Relaxed structures: amorphous As26Sb22Te52

A learned potential made each cell by melting and quenching, and DFT then relaxed it at 0 K.

A cell of the glass, with its volume free (As26Sb22Te52), relaxed in r2SCAN+rVV10:
100
Lattice="14.8883 0 0 0 14.8883 0 0 0 14.8883" pbc="T T T"
Te 14.357 11.041 0.173
As 6.064 14.145 0.274
Sb 1.935 0.932 0.362
Te 5.75 9.661 0.36
Te 8.276 6.756 0.508
Te 4.795 1.519 0.685
Sb 9.416 4.151 0.694
Te 0.018 6.662 0.681
Te 5.782 5.486 0.761
Te 13.569 0.528 1.055
As 11.961 4.619 1.308
Sb 13.145 8.667 1.638
Sb 8.056 11.882 1.603
Te 2.833 12.934 1.915
Te 9.848 14.068 2.159
Te 2.374 8.534 2.363
Te 3.122 4.151 2.626
As 5.051 14.318 2.564
Te 9.388 9.598 2.835
Te 14.204 13.443 2.945
Sb 11.815 11.761 3.079
Te 11.6 6.442 3.197
Sb 4.395 10.34 3.335
Te 9.058 4.123 3.517
Te 7.038 2.176 3.599
As 14.55 4.05 3.599
Sb 5.74 4.757 3.565
Te 0.82 1.725 4.088
Te 11.55 1.502 4.304
Te 14.059 10.126 4.26
Te 6.732 12.486 4.258
Te 5.954 8.195 4.42
Sb 1.646 5.526 4.7
Sb 9.261 14.479 4.902
As 8.021 9.665 5.124
Sb 13.738 0.223 5.472
Sb 12.676 4.436 5.527
Te 2.792 10.972 5.599
Te 10.975 12.369 5.733
Sb 12.179 8.484 5.817
Te 3.89 0.127 5.873
As 2.584 3.452 6.16
Te 9.115 7.399 6.285
Te 4.682 4.995 6.806
Te 14.061 6.626 6.792
Sb 4.903 12.522 6.836
Te 9.17 2.92 6.856
As 14.248 11.32 7.032
Sb 6.379 2.528 7.428
As 1.818 14.515 7.543
Te 13.729 2.559 7.57
Te 5.411 8.941 7.819
As 12.248 10.194 7.951
Te 1.059 9.578 8.183
As 1.211 3.488 8.289
Te 10.368 4.855 8.494
Te 7.082 14.455 8.559
Sb 7.539 7.28 8.711
Te 9.847 14.49 8.655
Te 13.772 13.315 8.762
Te 3.237 12.994 9.174
As 1.744 1.326 9.384
As 4.167 1.719 9.403
Te 2.357 6.867 9.358
As 13.702 8.956 9.562
As 7.943 11.435 9.555
As 6.817 3.811 9.736
As 13.86 5.311 10.099
Te 9.221 9.159 10.146
As 4.419 4.013 10.308
Sb 4.131 8.935 10.438
As 9.936 12.606 10.533
Sb 10.656 3.011 10.723
Te 11.857 6.918 10.784
As 0.038 12.292 10.908
As 7.372 1.755 11.026
As 13.401 3.057 11.007
As 13.228 10.556 11.381
As 5.087 0.802 11.52
Te 6.094 11.387 11.49
Te 0.875 6.341 11.639
Te 5.676 7.026 11.831
Te 13.589 14.376 11.864
Te 10.06 5.255 12.346
Sb 8.519 13.83 12.49
As 4.557 2.984 12.593
Sb 7.418 9.132 12.858
Te 2.154 9.848 12.88
Te 2.34 14.299 12.95
As 14.439 9.247 13.138
Te 7.121 3.161 13.281
Te 1.746 3.211 13.426
Te 10.431 0.81 13.458
Te 13.743 3.199 13.611
Te 9.55 11.491 13.882
As 12.618 5.923 14.191
Sb 12.255 13.527 14.193
Sb 4.056 12.456 14.253
Te 11.243 8.313 14.399
Sb 3.545 7.932 14.751

A cell of the glass, with its volume free (As26Sb22Te52), relaxed in r2SCAN+rVV10:
100
Lattice="14.9315 0 0 0 14.9315 0 0 0 14.9315" pbc="T T T"
As 0.472 1.343 0.107
Te 1.669 9.307 0.106
As 8.514 0.631 0.43
Te 11.559 3.07 0.363
Te 5.781 8.264 0.378
As 2.973 3.347 0.634
Sb 13.842 10.166 0.701
Te 13.983 13.045 0.911
Te 10.372 10.098 1.144
Te 13.085 6.856 1.152
Te 2.938 11.459 1.221
As 0.587 3.533 1.321
Sb 6.184 6.097 2.138
Sb 1.457 14.433 2.184
Te 3.976 1.436 2.31
Te 7.151 11.747 2.262
As 8.219 2.117 2.42
Te 9.388 6.107 2.452
Sb 9.823 13.714 2.452
Sb 5.196 9.741 2.74
Te 12.014 0.516 2.842
As 10.606 2.786 2.806
Te 3.367 5.651 2.99
Sb 11.464 8.193 3.009
Sb 0.925 7.744 3.223
Te 13.986 9.964 3.538
Te 0.316 1.356 4.024
As 8.532 0.352 4.191
Te 6.753 7.862 4.32
As 6.36 14.021 4.336
As 2.79 2.357 4.503
As 8.476 10.769 4.541
Te 10.95 11.906 4.51
Te 14.475 5.622 4.624
Te 2.81 13.138 4.627
Te 5.726 3.695 5.107
Te 2.121 8.695 5.627
Sb 4.248 6.151 5.679
Sb 11.543 6.394 5.869
As 5.469 10.828 5.88
As 7.334 12.455 6.002
As 3.061 0.403 6.08
Te 14.486 12.747 6.162
Te 5.619 0.223 6.711
As 11.658 0.093 6.947
Te 12.685 8.748 6.854
As 11.945 12.606 7.029
Te 8.948 3.677 7.073
Sb 0.28 6.87 7.059
Te 2.293 4.566 7.231
Te 9.025 6.83 7.296
Te 9.019 9.747 7.443
As 6.365 3.081 7.623
Te 3.762 11.82 7.605
As 6.411 9.33 7.682
Te 9.182 0.086 7.889
Te 14.849 1.72 8.044
Te 12.717 4.933 8.131
As 0.76 14.143 8.073
Te 5.954 5.6 8.581
Te 3.353 7.981 9.15
As 12.713 0.675 9.17
Sb 14.812 9.684 9.483
Te 5.76 11.103 9.535
Te 3.672 1.763 9.612
Sb 9.898 2.743 9.613
As 3.514 5.337 9.585
Sb 11.537 7.04 9.651
As 13.93 13.519 9.727
Te 9.123 12.952 9.795
Te 1.933 11.284 10.54
Te 7.344 2.225 10.786
Te 4.179 14.349 10.946
Te 0.484 7.368 11.01
Te 7.374 8.222 11.007
Te 12.657 10.62 11.069
Te 10.005 5.179 11.227
Sb 6.908 5.336 11.545
Sb 4.623 8.678 11.615
As 0.308 14.499 11.634
Te 10.825 14.479 11.663
As 13.055 6.644 11.857
Te 13.549 3.062 11.973
Sb 6.816 14.184 12.174
As 1.172 3.776 12.289
Sb 8.942 10.969 12.324
Te 4.277 5.965 12.631
Sb 0.563 12.165 12.887
As 12.629 8.781 12.985
Sb 13.403 0.574 13.296
Sb 9.324 2.316 13.344
Te 6.413 11.584 13.401
As 2.31 1.914 13.522
Sb 9.98 8.62 13.678
Te 10.734 12.647 13.829
Te 3.078 13.196 13.851
Te 0.791 5.394 14.336
Te 7.705 4.419 14.361
Te 6.011 0.558 14.6
Sb 10.429 5.694 14.842

A cell of the glass, with its volume free (As26Sb22Te52), relaxed in r2SCAN+rVV10:
100
Lattice="14.852 0 0 0 14.852 0 0 0 14.852" pbc="T T T"
As 6.384 3.868 0.055
Sb 4.223 5.47 0.432
As 4.241 1.832 0.65
Te 10.394 13.762 0.557
As 13.622 13.359 0.685
Sb 10.272 3.695 0.78
Te 1.174 12.288 0.928
Sb 13.889 5.437 0.992
Te 11.306 10.98 0.958
Te 1.886 8.28 1.139
Sb 4.977 9.634 1.077
As 14.732 9.974 1.195
Te 7.521 10.845 1.407
As 14.375 0.689 1.514
Te 11.833 7.286 1.595
Te 5.436 14.512 1.554
As 12.132 1.711 1.859
As 7.91 6.955 2.101
Sb 7.688 1.075 2.582
Te 3.201 3.292 2.59
As 5.548 6.304 2.679
As 9.37 13.904 2.98
Te 13.483 3.596 3.127
As 12.391 11.75 3.231
As 6.222 4.032 3.408
Te 8.823 4.928 3.591
As 14.399 10.282 3.602
Te 4.142 10.708 3.847
Te 2.63 14.292 3.796
As 11.261 0.47 3.924
Te 0.479 6.458 4.033
Sb 12.935 8.083 4.159
Sb 7.009 11.024 4.189
Te 10.447 10.246 4.284
Sb 3.012 7.83 4.586
Te 7.681 8.335 5.018
As 9.91 2.209 5.069
Te 6.744 14.734 5.236
Sb 3.553 1.552 5.427
Te 0.596 13.48 5.497
Te 14.013 1.015 5.653
Sb 1.122 3.116 6.009
Sb 5.819 3.655 6.066
As 11.846 3.156 6.245
Te 11.472 5.795 6.4
Te 3.681 5.425 6.635
As 5.603 8.509 6.616
Te 11.689 13.267 6.613
Te 1.812 9.074 6.773
Sb 3.222 11.55 6.884
Te 13.098 9.508 7.006
Sb 10.603 10.709 7.145
Sb 8.185 1.264 7.173
Te 14.099 5.661 7.264
Te 7.874 5.485 7.382
Te 5.942 10.937 7.533
Te 3.576 0.001 7.869
As 6.433 7.342 8.664
Te 1.109 2.515 8.791
Te 11.43 2.558 8.811
Te 8.792 13.755 8.866
Te 5.643 1.449 9.047
Sb 11.837 13.988 9.409
Te 8.415 8.899 9.456
Sb 13.734 4.083 9.643
Te 0.019 13.469 9.607
Sb 3.694 4.373 9.732
As 7.854 4.131 9.756
Sb 1.898 6.725 9.78
Sb 13.868 10.285 9.792
Te 2.371 11.137 9.754
Te 12.637 7.676 10.159
Te 3.89 8.787 10.197
Te 11.263 11.341 10.378
Te 5.21 13.049 10.51
Te 9.961 5.365 10.786
As 6.038 5.336 11
As 7.389 14.442 11.049
As 8.509 7.395 11.66
Sb 6.201 10.818 11.989
Te 3.266 0.812 12.14
As 14.689 1.279 12.2
As 0.376 13.679 12.204
Te 6.407 3.131 12.385
Te 2.648 3.621 12.361
Te 12.123 0.753 12.52
Te 1.108 6.351 12.494
Te 14.498 10.299 12.742
Te 8.313 12.548 12.693
Sb 12.863 7.904 12.935
As 12.946 13.095 13.094
Sb 2.502 8.846 13.157
Te 10.095 8.787 13.246
Te 5.242 7.688 13.63
Te 12.329 4.355 13.731
Te 4.16 11.518 13.91
Te 8.888 1.48 14.511
As 0.483 2.071 14.512
As 2.372 0.454 14.59
Te 8.267 5.719 14.581

A cell of the glass, with its volume free (As26Sb22Te52), relaxed in r2SCAN+rVV10:
100
Lattice="15.0153 0 0 0 15.0153 0 0 0 15.0153" pbc="T T T"
Te 11.907 6.072 0.142
As 5.716 7.085 0.087
Sb 6.943 11.741 0.435
As 12.083 12.662 0.647
Sb 7.074 1.277 0.692
Te 9.856 1.938 0.706
Te 0.194 3.507 1.25
As 0.098 7.335 1.225
Te 9.197 8.837 1.217
Te 4.34 5.169 1.362
Sb 3.654 15.008 1.479
Te 14.365 12.615 1.99
As 6.825 8.122 2.068
Sb 12.671 4.227 2.255
Te 7.352 13.972 2.265
Te 5.38 10.3 2.359
Te 2.904 12.488 2.451
Te 12.519 8.837 2.649
Te 2.157 8.012 2.678
Te 7.072 4.64 3.092
Te 13.409 1.163 3.302
Sb 10.979 14.528 3.64
Te 2.34 1.175 3.822
As 5.494 6.709 3.979
Sb 10.038 8.834 3.96
Te 9.649 5.421 4.166
Te 9.315 11.657 4.438
Te 13.607 5.902 4.513
Sb 14.031 10.139 4.671
As 7.211 0.839 5.031
Te 9.74 1.662 5.023
Sb 2.147 13.659 5.029
Sb 0.938 8.006 5.218
Te 5.842 3.158 5.298
As 0.365 4.064 5.28
Te 2.945 10.145 5.515
As 4.792 14.021 5.596
Te 6.884 8.139 5.68
Te 12.643 13.422 5.689
Te 3.766 5.63 5.803
Sb 13.596 2.179 5.945
Sb 6.17 11.814 6.425
Te 12.251 9.204 6.65
Sb 9.334 6.322 6.897
Sb 10.737 11.664 6.92
Te 0.661 0.726 7.227
As 7.233 0.639 7.524
As 8.206 13.394 7.474
Te 3.985 2.26 7.628
Te 10.624 3.857 7.823
Te 0.665 4.725 7.847
Sb 5.251 6.962 7.818
As 4.913 14.814 7.912
As 13.536 6.152 8.187
Sb 3.146 9.583 8.238
Te 7.303 5.035 8.337
Sb 13.933 13.888 8.631
Te 11.91 0.893 8.828
Te 8.621 9.572 8.769
Te 5.201 11.307 9.028
Te 1.103 11.489 8.965
Te 14.555 8.372 9.164
As 10.316 7.703 9.524
As 5.271 2.9 9.917
Te 12.01 4.882 10.008
Te 8.009 13.372 10.113
Te 3.732 5.085 10.153
Te 11.855 11.89 10.34
Sb 13.778 2.142 10.628
As 6.69 7.696 10.777
As 8.81 6.345 10.985
Te 0.177 14.661 11.104
As 1.05 7.519 11.2
Sb 10.469 14.616 11.342
Te 8.647 1.962 11.441
Sb 9.062 10.806 11.444
Te 2.102 11.672 11.535
As 2.902 9.155 11.556
Te 4.128 1.309 11.696
As 5.024 6.334 12.087
Te 10.461 8.045 12.186
As 13.438 11.377 12.371
Te 6.658 9.574 12.622
As 14.269 8.258 12.699
As 6.291 4.305 12.751
Sb 6.777 14.915 13.048
Te 12.434 1.674 13.104
Sb 13.919 5.644 13.244
Sb 10.187 3.419 13.321
Te 9.191 13.222 13.619
As 13.444 13.529 13.665
Te 4.201 3.277 14.071
Te 4.818 12.97 14.107
Te 2.972 9.037 14.158
Te 11.979 10.368 14.349
Te 1.606 0.281 14.521
Te 7.783 5.573 14.484
As 0.369 9.239 14.686
As 0.615 12.851 14.716
As 1.041 5.535 14.835

A cell of the glass, with its volume free (As26Sb22Te52), relaxed in r2SCAN+rVV10:
100
Lattice="14.9405 0 0 0 14.9405 0 0 0 14.9405" pbc="T T T"
Sb 8.151 0.875 0.191
Te 6.61 7.079 0.251
Te 13.13 14.242 0.479
Te 10.638 2.31 0.615
Sb 8.874 5.301 0.603
As 4.222 2.027 0.706
Te 14.123 3.361 0.658
Te 2.53 5.458 0.731
As 4.906 14.567 0.654
Te 12.793 10.011 0.972
Te 2.513 13.591 1.216
Sb 3.68 8.04 1.403
Sb 7.823 9.438 1.407
Sb 14.495 5.946 1.791
As 10.419 7.171 1.832
Sb 14.392 12.138 1.977
Te 6.187 3.099 2.062
As 2.288 1.992 2.259
Te 5.475 10.829 2.35
Te 9.165 12.361 2.709
Te 1.381 9.141 2.779
As 2.961 4.265 3.041
Te 11.884 5.596 3.348
As 8.91 8.123 3.554
As 11.702 14.616 3.587
Te 13.626 1.588 3.713
As 3.051 12.527 3.662
Te 7.306 0.832 3.822
Sb 11.155 10.676 3.768
Sb 7.359 5.945 4.064
Te 0.581 4.862 4.177
As 12.997 12.595 4.215
As 1.123 14.123 4.199
Te 4.77 7.187 4.326
As 4.591 14.414 4.295
Te 9.271 2.764 4.374
As 2.703 1.095 4.535
Te 13.309 7.947 4.931
Sb 5.878 9.751 4.961
Te 8.214 13.27 5.232
Sb 1.961 8.5 5.462
Te 11.133 0.045 6.213
Te 5.035 3.243 6.242
Te 3.521 10.728 6.239
Sb 10.823 7.66 6.259
Sb 13.493 1.752 6.519
Te 14.689 9.962 6.548
Te 10.274 10.451 6.493
Te 11.96 4.141 6.837
Te 7.821 6.192 6.841
Te 0.761 14.041 6.836
Te 4.646 14.061 6.936
Sb 7.77 3.261 7.03
Sb 13.067 12.905 7.17
Te 1.286 3.811 7.66
Te 7.187 14.872 7.731
Te 4.157 7.02 8.22
Te 6.342 10.347 8.579
Sb 4.162 4.003 8.856
Sb 1.378 6.64 8.91
Te 11.119 7.409 9.203
As 8.624 9.157 9.199
As 12.569 3.619 9.325
Sb 0.756 1.682 9.52
As 10.182 3.97 9.85
Sb 13.357 9.952 9.772
Te 12.718 14.176 9.76
Te 3.602 1.097 9.926
Te 9.844 1.339 9.874
Te 6.907 4.047 9.914
Te 13.301 5.959 10.226
Te 3.67 12.217 10.295
Te 9.751 11.249 10.431
Te 1.126 9.242 10.556
Te 14.682 12.368 10.557
Sb 7.019 1.329 10.653
Sb 6.532 12.345 10.662
Sb 4.982 8.211 10.752
Te 7.684 7.383 10.91
As 1.732 5.651 11.463
Te 4.243 5.667 11.996
Te 0.242 2.437 12.223
As 9.845 3.756 12.271
Te 12.474 9.165 12.396
As 3.393 1.259 12.607
As 0.782 7.691 12.666
Sb 9.248 10.07 12.95
As 3.293 12.524 12.893
Te 1.429 14.445 12.885
Te 6.426 10.756 13.038
Te 9.05 14.15 12.97
As 11.639 2.236 13.068
As 4.985 14.334 13.089
Te 6.741 2.534 13.312
As 13.279 4.106 13.253
As 12.218 12.889 13.347
Te 10.586 6.021 13.379
As 13.812 11.011 13.663
Te 2.701 9.079 13.776
As 10.089 12.207 14.405

A cell of the glass, with its volume free (As26Sb22Te52), relaxed in r2SCAN+rVV10:
100
Lattice="14.8367 0 0 0 14.8367 0 0 0 14.8367" pbc="T T T"
Te 0.823 0.947 0.051
Sb 2.242 10.482 0.239
Te 3.899 14.011 0.159
Te 8.693 7.381 0.306
Te 3.824 6.485 0.641
Sb 2.486 4.012 0.821
Te 12.344 8.996 0.841
Sb 13.217 2.892 0.972
Sb 9.067 1.005 1.058
As 14.34 13.815 1.243
Te 11.248 5.065 1.399
Te 5.204 9.913 1.564
Sb 6.321 4.818 1.802
Sb 13.639 6.694 1.847
As 8.578 9.617 1.832
Te 6.951 13.937 2.155
Te 1.428 8.669 2.349
Te 4.493 2.72 2.362
As 1.329 12.683 2.447
Sb 11.427 12.856 2.551
As 10.827 9.381 2.933
Te 11.03 0.741 3.158
Te 8.495 3.298 3.178
Sb 14.44 10.83 3.643
As 4.175 11.196 3.587
Te 8.678 12.346 3.681
Te 14.647 3.66 3.762
Sb 14.291 0.781 4.037
Sb 10.527 6.906 3.999
Te 2.135 14.659 3.978
As 2.858 5.46 4.293
Te 7.134 8.347 4.256
As 3.054 9.148 4.47
Te 13.245 7.219 4.645
Te 7.062 1.587 4.906
Te 13.001 12.833 5.194
As 1.969 3.35 5.264
Sb 6.227 10.862 5.369
As 5.018 5.505 5.568
Te 1.34 10.533 5.856
Te 11.72 3.079 6.231
As 1.858 6.744 6.215
Te 9.223 8.325 6.157
As 4.573 3.324 6.628
Sb 10.756 11.283 6.631
Te 5.555 14.011 6.588
As 9.622 14.599 6.741
Te 13.954 1.488 6.838
Te 7.949 5.179 6.801
As 1.146 4.576 7.273
Te 4.404 9.526 7.271
As 6.89 2.812 7.379
As 4.005 6.849 7.435
Te 1.325 13.783 7.398
Te 12.42 9.268 7.786
As 9.994 1.965 7.883
Te 8.082 11.223 8.231
As 11.349 13.437 8.174
As 7.66 13.856 8.226
As 3.171 3.962 8.65
Te 9.88 5.343 8.777
Sb 3.691 13.107 8.808
As 1.906 1.86 9.068
Sb 14.334 12.601 9.309
As 11.857 1.194 9.41
Te 0.469 7.417 9.388
Te 6.687 7.981 9.637
Sb 10.633 9.098 10.031
Te 12.793 3.702 10.052
As 9.906 13.066 10.157
Te 6.024 4.218 10.258
Te 3.769 0.584 10.48
Te 1.741 11.344 10.714
As 6.066 11.269 10.69
Sb 8.14 5.934 10.913
Te 1.792 5.633 11.034
Te 8.47 1.977 11.063
Te 14.165 14.639 11.225
Sb 0.605 2.931 11.253
As 10.547 0.35 11.362
As 7.742 9.552 11.44
Te 11.603 11.414 11.362
Sb 14.397 9.166 11.47
Te 6.757 13.481 11.806
Te 11.981 7.518 11.968
Sb 11.638 4.351 12.643
Te 4.253 10.496 12.609
Sb 1.73 13.729 12.764
Sb 5.032 5.425 12.863
Te 3.333 3.079 13.078
Te 6.915 1.81 13.428
Te 1.171 8.183 13.557
Te 6.507 8.391 13.579
Te 14.203 4.762 13.822
Te 11.613 1.676 13.872
As 7.249 4.354 14.124
Te 14.588 11.956 14.127
Te 9.223 10.936 14.326
Sb 5.965 12.209 14.429
Te 10.393 13.426 14.553
